Relaxed structures: R-3m Cs2O(0001) on I4/mmm Sr4As2O(101)

8 cells of Cs2O(0001) on 3 of Sr4As2O(101), with [4-510] along [1-3-1]; the film is strained by +2.3% and +0.9% in the plane and −2.1% along its normal. The learned potential PET-MAD placed the film on the substrate, for up to three pairs of terminations. DFT then relaxed up to 6 Å on each side of the interface, with the rest of the substrate held and the rest of the film rigid, and the same atoms of each slab alone.

The interface (30 As, 48 Cs, 39 O and 60 Sr atoms), relaxed in r2SCAN+rVV10:
177
Lattice="-7.2583 -8.5025 0 7.2583 -8.5025 0 0 0 53.76" pbc="T T F"
Sr -2.425 -10.311 6.742
Sr 2.414 -10.311 6.742
Sr -0.005 -1.808 6.742
O -4.843 -9.693 6.924
O -0.004 -9.693 6.924
O 4.834 -9.693 6.924
Sr -4.844 -7.552 8.005
Sr -0.005 -7.552 8.005
Sr 4.833 -7.552 8.005
As -2.42 -12.968 8.63
As 2.419 -12.968 8.63
As 0 -4.466 8.63
Sr -4.84 -10.999 9
Sr -0.001 -10.999 9
Sr 4.838 -10.999 9
As -2.423 -8.685 9.719
As 2.416 -8.685 9.719
As -0.004 -0.183 9.719
Sr 0 -14.178 10.673
Sr -2.419 -5.675 10.673
Sr 2.42 -5.675 10.673
Sr -2.42 -11.445 11.424
O 0 -11.411 11.429
Sr 2.419 -11.445 11.424
O -2.419 -2.908 11.429
Sr -0.001 -2.942 11.424
O 2.42 -2.908 11.429
Sr -4.839 -8.79 12.21
Sr 0 -8.79 12.21
Sr 4.839 -8.79 12.21
As -4.839 -5.807 13.096
As 0 -5.807 13.096
As 4.839 -5.807 13.096
Sr 0 -12.186 13.726
Sr -2.419 -3.683 13.726
Sr 2.419 -3.683 13.726
As -2.419 -10.063 14.356
As 2.419 -10.063 14.356
As 0 -1.56 14.356
Sr 0 -15.582 15.242
Sr -2.419 -7.08 15.242
Sr 2.419 -7.08 15.242
Sr -2.419 -12.874 16.045
O 0 -12.874 16.045
Sr 2.419 -12.874 16.045
O -2.419 -4.372 16.045
Sr 0 -4.372 16.045
O 2.419 -4.372 16.045
Sr -4.839 -10.167 16.849
Sr 0 -10.167 16.849
Sr 4.839 -10.167 16.849
As -4.839 -7.184 17.735
As 0 -7.184 17.735
As 4.839 -7.184 17.735
Sr 0 -13.563 18.365
Sr -2.419 -5.06 18.365
Sr 2.419 -5.06 18.365
As -2.419 -11.44 18.995
As 2.419 -11.44 18.995
As 0 -2.937 18.995
Sr 0 -16.959 19.881
Sr -2.419 -8.456 19.881
Sr 2.419 -8.456 19.881
O 0 -14.251 20.684
Sr -4.839 -5.749 20.684
O -2.419 -5.749 20.684
Sr 0 -5.749 20.684
O 2.419 -5.749 20.684
Sr 4.839 -5.749 20.684
Sr 0 -11.544 21.488
Sr -2.419 -3.041 21.488
Sr 2.419 -3.041 21.488
As -4.839 -8.56 22.373
As 0 -8.56 22.373
As 4.839 -8.56 22.373
Sr 0 -14.94 23.004
Sr -2.419 -6.437 23.004
Sr 2.419 -6.437 23.004
As -2.423 -12.781 23.59
As 2.42 -12.79 23.596
As 0.005 -4.277 23.574
Sr 2.432 -9.764 24.448
Sr -2.454 -9.777 24.544
Sr 0.024 -1.271 24.547
Sr 0.008 -7.146 25.295
Sr 4.827 -7.119 25.328
O 0.002 -15.586 25.398
Sr -4.837 -7.099 25.354
O -2.416 -7.141 25.366
O 2.413 -7.121 25.367
Sr -2.319 -4.432 25.918
Sr -0.087 -12.937 25.961
Sr 2.39 -4.363 26.074
As 0.041 -9.891 26.94
As 4.817 -9.874 26.869
As -4.855 -9.85 27.073
Sr 2.375 -7.54 27.747
Sr 0.025 -16.079 27.79
Sr -2.393 -7.595 27.755
As -0.043 -5.569 27.998
As -2.428 -14.141 28.071
As 2.467 -14.089 28.102
Sr 2.479 -11.204 28.186
Sr -2.308 -11.171 28.71
Sr -0.233 -2.641 28.708
O -2.012 -10.715 30.927
O -0.816 -2.192 30.876
Cs 4.744 -8.523 31.139
Cs -2.459 -4.468 31.213
Cs 0.798 -10.898 31.276
Cs -2.742 -8.136 31.439
Cs 1.13 -6.353 31.509
Cs 1.963 -2.312 31.467
Cs 1.102 -14.96 31.608
Cs -2.579 -13.351 31.702
O 2.176 -8.812 32.778
O 2.069 -12.806 33.197
O -1.167 -6.469 33.275
O -4.754 -8.646 33.432
O -1.192 -15.158 33.513
O 2.41 -4.373 33.621
Cs 3.463 -10.758 34.114
Cs -0.051 -0.457 34.203
Cs -0.086 -8.655 34.287
Cs -0.102 -4.3 34.442
Cs -3.49 -10.764 34.545
Cs 3.473 -6.776 34.57
Cs -3.697 -6.382 34.603
Cs -0.133 -13.034 34.672
Cs -1.268 -15.078 37.806
Cs 2.361 -12.952 37.806
Cs -1.268 -10.827 37.806
Cs -4.897 -8.701 37.806
Cs 2.361 -8.701 37.806
Cs -1.268 -6.575 37.806
Cs 2.361 -4.45 37.806
Cs -1.268 -2.324 37.806
O -0.055 -12.954 39.292
O -3.684 -10.828 39.292
O 3.574 -10.828 39.292
O -0.055 -8.702 39.292
O -3.684 -6.577 39.292
O 3.574 -6.576 39.292
O -0.055 -4.451 39.292
O -0.055 -0.2 39.292
Cs 1.15 -15.078 40.783
Cs -2.479 -12.952 40.783
Cs 1.15 -10.826 40.783
Cs -2.479 -8.701 40.783
Cs 4.779 -8.701 40.783
Cs 1.15 -6.575 40.783
Cs -2.479 -4.449 40.783
Cs 1.15 -2.324 40.783
Cs -0.032 -12.947 44.016
Cs -3.661 -10.822 44.016
Cs 3.597 -10.822 44.016
Cs -0.032 -8.696 44.016
Cs -3.661 -6.57 44.016
Cs 3.597 -6.571 44.016
Cs -0.032 -4.445 44.016
Cs -0.032 -0.194 44.016
O 1.172 -15.061 45.449
O -2.457 -12.936 45.449
O 1.172 -10.81 45.449
O -2.457 -8.684 45.449
O 4.801 -8.684 45.449
O 1.172 -6.559 45.449
O -2.457 -4.433 45.449
O 1.172 -2.308 45.449
Cs -1.24 -15.073 46.981
Cs 2.389 -12.947 46.981
Cs -1.24 -10.822 46.981
Cs -4.869 -8.696 46.981
Cs 2.389 -8.696 46.981
Cs -1.24 -6.57 46.981
Cs 2.389 -4.445 46.981
Cs -1.24 -2.319 46.981

The strained slab of R-3m Cs2O(0001) alone (48 Cs and 24 O atoms), relaxed in r2SCAN+rVV10:
72
Lattice="-7.2583 -8.5025 0 7.2583 -8.5025 0 0 0 28.8" pbc="T T F"
Cs 1.126 -15.084 6.699
Cs -2.511 -12.948 6.708
Cs 1.122 -10.827 6.697
Cs -2.503 -8.7 6.706
Cs 4.751 -8.7 6.694
Cs 1.122 -6.567 6.706
Cs -2.508 -4.448 6.7
Cs 1.126 -2.326 6.712
O -1.296 -15.073 8.178
O 2.336 -12.952 8.182
O -1.29 -10.822 8.191
O -4.925 -8.7 8.193
O 2.335 -8.699 8.177
O -1.295 -6.574 8.188
O 2.333 -4.449 8.205
O -1.3 -2.32 8.187
Cs -0.081 -12.954 9.656
Cs -3.71 -10.823 9.667
Cs 3.539 -10.825 9.657
Cs -0.078 -8.699 9.66
Cs -3.715 -6.576 9.66
Cs 3.545 -6.58 9.66
Cs -0.096 -4.446 9.664
Cs -0.095 -0.193 9.658
Cs -1.269 -15.08 12.912
Cs 2.36 -12.955 12.912
Cs -1.269 -10.829 12.912
Cs -4.898 -8.704 12.912
Cs 2.36 -8.704 12.912
Cs -1.269 -6.578 12.912
Cs 2.36 -4.452 12.912
Cs -1.269 -2.327 12.912
O -0.056 -12.956 14.398
O -3.685 -10.83 14.398
O 3.573 -10.83 14.398
O -0.056 -8.705 14.398
O -3.685 -6.579 14.398
O 3.573 -6.579 14.398
O -0.056 -4.453 14.398
O -0.056 -0.202 14.398
Cs 1.149 -15.08 15.889
Cs -2.48 -12.954 15.889
Cs 1.149 -10.829 15.889
Cs -2.48 -8.703 15.889
Cs 4.778 -8.703 15.889
Cs 1.149 -6.577 15.889
Cs -2.48 -4.452 15.889
Cs 1.149 -2.326 15.889
Cs -0.033 -12.95 19.122
Cs -3.662 -10.824 19.122
Cs 3.596 -10.824 19.122
Cs -0.033 -8.699 19.122
Cs -3.662 -6.573 19.122
Cs 3.597 -6.573 19.122
Cs -0.033 -4.447 19.122
Cs -0.033 -0.196 19.122
O 1.171 -15.064 20.555
O -2.458 -12.938 20.555
O 1.171 -10.813 20.555
O -2.458 -8.687 20.555
O 4.801 -8.687 20.555
O 1.171 -6.561 20.555
O -2.458 -4.436 20.555
O 1.171 -2.31 20.555
Cs -1.241 -15.075 22.087
Cs 2.388 -12.95 22.087
Cs -1.241 -10.824 22.087
Cs -4.87 -8.698 22.087
Cs 2.388 -8.698 22.087
Cs -1.241 -6.573 22.087
Cs 2.388 -4.447 22.087
Cs -1.241 -2.322 22.087

The interface (30 As, 48 Cs, 39 O and 60 Sr atoms), relaxed in r2SCAN+rVV10:
177
Lattice="-7.2583 -8.5025 0 7.2583 -8.5025 0 0 0 53.76" pbc="T T F"
Sr -4.855 -7.41 6.939
Sr -0.016 -7.41 6.939
Sr 4.822 -7.41 6.939
As -2.419 -13.131 7.643
As 2.42 -13.131 7.643
Sr -4.838 -11.178 7.648
Sr 0.001 -11.178 7.648
Sr 4.84 -11.178 7.648
As 0.001 -4.629 7.643
As -2.431 -8.751 8.422
As 2.408 -8.751 8.422
As -0.012 -0.249 8.422
Sr -0.003 -14.252 9.58
Sr -2.422 -5.749 9.58
Sr 2.417 -5.749 9.58
O -0.001 -11.417 10.143
O -2.421 -2.914 10.143
O 2.418 -2.914 10.143
Sr -2.42 -11.475 10.202
Sr 2.418 -11.475 10.202
Sr -0.001 -2.972 10.202
Sr -4.842 -8.875 10.964
Sr -0.003 -8.875 10.964
Sr 4.836 -8.875 10.964
As -4.839 -5.807 11.892
As 0 -5.807 11.892
As 4.839 -5.807 11.892
Sr 0 -12.186 12.522
Sr -2.419 -3.683 12.522
Sr 2.419 -3.683 12.522
As -2.419 -10.063 13.152
As 2.419 -10.063 13.152
As 0 -1.56 13.152
Sr 0 -15.582 14.038
Sr -2.419 -7.08 14.038
Sr 2.419 -7.08 14.038
Sr -2.419 -12.874 14.841
O 0 -12.874 14.841
Sr 2.419 -12.874 14.841
O -2.419 -4.372 14.841
Sr 0 -4.372 14.841
O 2.419 -4.372 14.841
Sr -4.839 -10.167 15.645
Sr 0 -10.167 15.645
Sr 4.839 -10.167 15.645
As -4.839 -7.184 16.531
As 0 -7.184 16.531
As 4.839 -7.184 16.531
Sr 0 -13.563 17.161
Sr -2.419 -5.06 17.161
Sr 2.419 -5.06 17.161
As -2.419 -11.44 17.791
As 2.419 -11.44 17.791
As 0 -2.937 17.791
Sr 0 -16.959 18.676
Sr -2.419 -8.456 18.676
Sr 2.419 -8.456 18.676
O 0 -14.251 19.48
Sr -4.839 -5.749 19.48
O -2.419 -5.749 19.48
Sr 0 -5.749 19.48
O 2.419 -5.749 19.48
Sr 4.839 -5.749 19.48
Sr 0 -11.544 20.284
Sr -2.419 -3.041 20.284
Sr 2.419 -3.041 20.284
As -4.839 -8.56 21.169
As 0 -8.56 21.169
As 4.839 -8.56 21.169
Sr 0 -14.94 21.8
Sr -2.419 -6.437 21.8
Sr 2.419 -6.437 21.8
As -2.419 -12.816 22.43
As 2.419 -12.816 22.43
As 0 -4.314 22.43
Sr -2.419 -9.833 23.315
Sr 2.419 -9.833 23.315
Sr 0 -1.331 23.315
O 0.015 -15.614 24.148
Sr -4.832 -7.16 24.092
Sr -0.02 -7.163 24.178
Sr 4.859 -7.168 24.157
O -2.427 -7.089 24.167
O 2.419 -7.054 24.167
Sr 2.435 -4.466 24.746
Sr 0.021 -12.998 24.847
Sr -2.446 -4.505 24.837
As -4.834 -9.96 25.666
As 0.009 -9.943 25.721
As 4.839 -9.945 25.695
Sr 0.167 -16.133 26.586
Sr -2.574 -7.617 26.64
Sr 2.423 -7.515 26.584
As -2.348 -14.19 26.986
As 2.413 -14.108 26.978
As -0.052 -5.699 27.047
Sr -2.442 -11.12 27.332
Sr 0.014 -2.615 27.296
Sr 2.44 -11.074 27.353
O -2.359 -9.112 28.582
O 2.436 -9.017 28.581
Sr 0.005 -8.5 28.6
Sr 4.887 -8.441 28.551
O -0.051 -0.6 28.556
Sr -4.895 -8.616 29.191
Cs 0.596 -14.727 30.966
Cs -2.678 -4.692 31.127
Cs 0.674 -2.727 31.247
Cs -2.757 -12.999 31.378
O -5.061 -8.696 31.452
Cs 1.004 -10.918 31.624
Cs -2.245 -8.941 31.568
Cs 1.142 -6.638 31.582
Cs 4.315 -9.014 31.743
O 2.181 -13.065 32.817
O 5.664 -6.707 32.751
O -1.424 -6.544 32.85
O 2.191 -4.564 33.055
O -1.376 -2.39 33.083
O -1.433 -11.076 33.31
O 2.16 -8.914 33.396
Cs -3.939 -6.737 33.946
Cs 0.02 -0.163 33.87
Cs -3.969 -10.933 34.268
Cs -0.239 -13.209 34.422
Cs 3.459 -11.182 34.528
Cs 3.477 -6.645 34.52
Cs -0.301 -4.575 34.456
Cs -0.248 -8.767 34.586
Cs -1.422 -15.231 37.723
Cs 2.207 -13.106 37.723
Cs -1.422 -10.98 37.723
Cs -5.051 -8.854 37.723
Cs 2.207 -8.854 37.723
Cs -1.422 -6.729 37.723
Cs 2.207 -4.603 37.723
Cs -1.422 -2.478 37.723
O -0.209 -13.107 39.209
O -3.838 -10.981 39.209
O 3.42 -10.981 39.209
O -0.209 -8.855 39.209
O -3.838 -6.73 39.209
O 3.42 -6.73 39.209
O -0.209 -4.604 39.209
O -0.209 -0.353 39.209
Cs 0.996 -15.231 40.7
Cs -2.633 -13.105 40.7
Cs 0.996 -10.979 40.7
Cs -2.633 -8.854 40.7
Cs 4.625 -8.854 40.7
Cs 0.996 -6.728 40.7
Cs -2.633 -4.603 40.7
Cs 0.996 -2.477 40.7
Cs -0.186 -13.101 43.933
Cs -3.815 -10.975 43.933
Cs 3.443 -10.975 43.933
Cs -0.186 -8.85 43.933
Cs -3.815 -6.724 43.933
Cs 3.443 -6.724 43.933
Cs -0.186 -4.598 43.933
Cs -0.186 -0.347 43.933
O 1.018 -15.215 45.366
O -2.611 -13.089 45.366
O 1.018 -10.963 45.366
O -2.611 -8.838 45.366
O 4.647 -8.838 45.366
O 1.018 -6.712 45.366
O -2.611 -4.587 45.366
O 1.018 -2.461 45.366
Cs -1.394 -15.226 46.898
Cs 2.235 -13.101 46.898
Cs -1.394 -10.975 46.898
Cs -5.023 -8.849 46.898
Cs 2.235 -8.849 46.898
Cs -1.394 -6.724 46.898
Cs 2.235 -4.598 46.898
Cs -1.394 -2.472 46.898
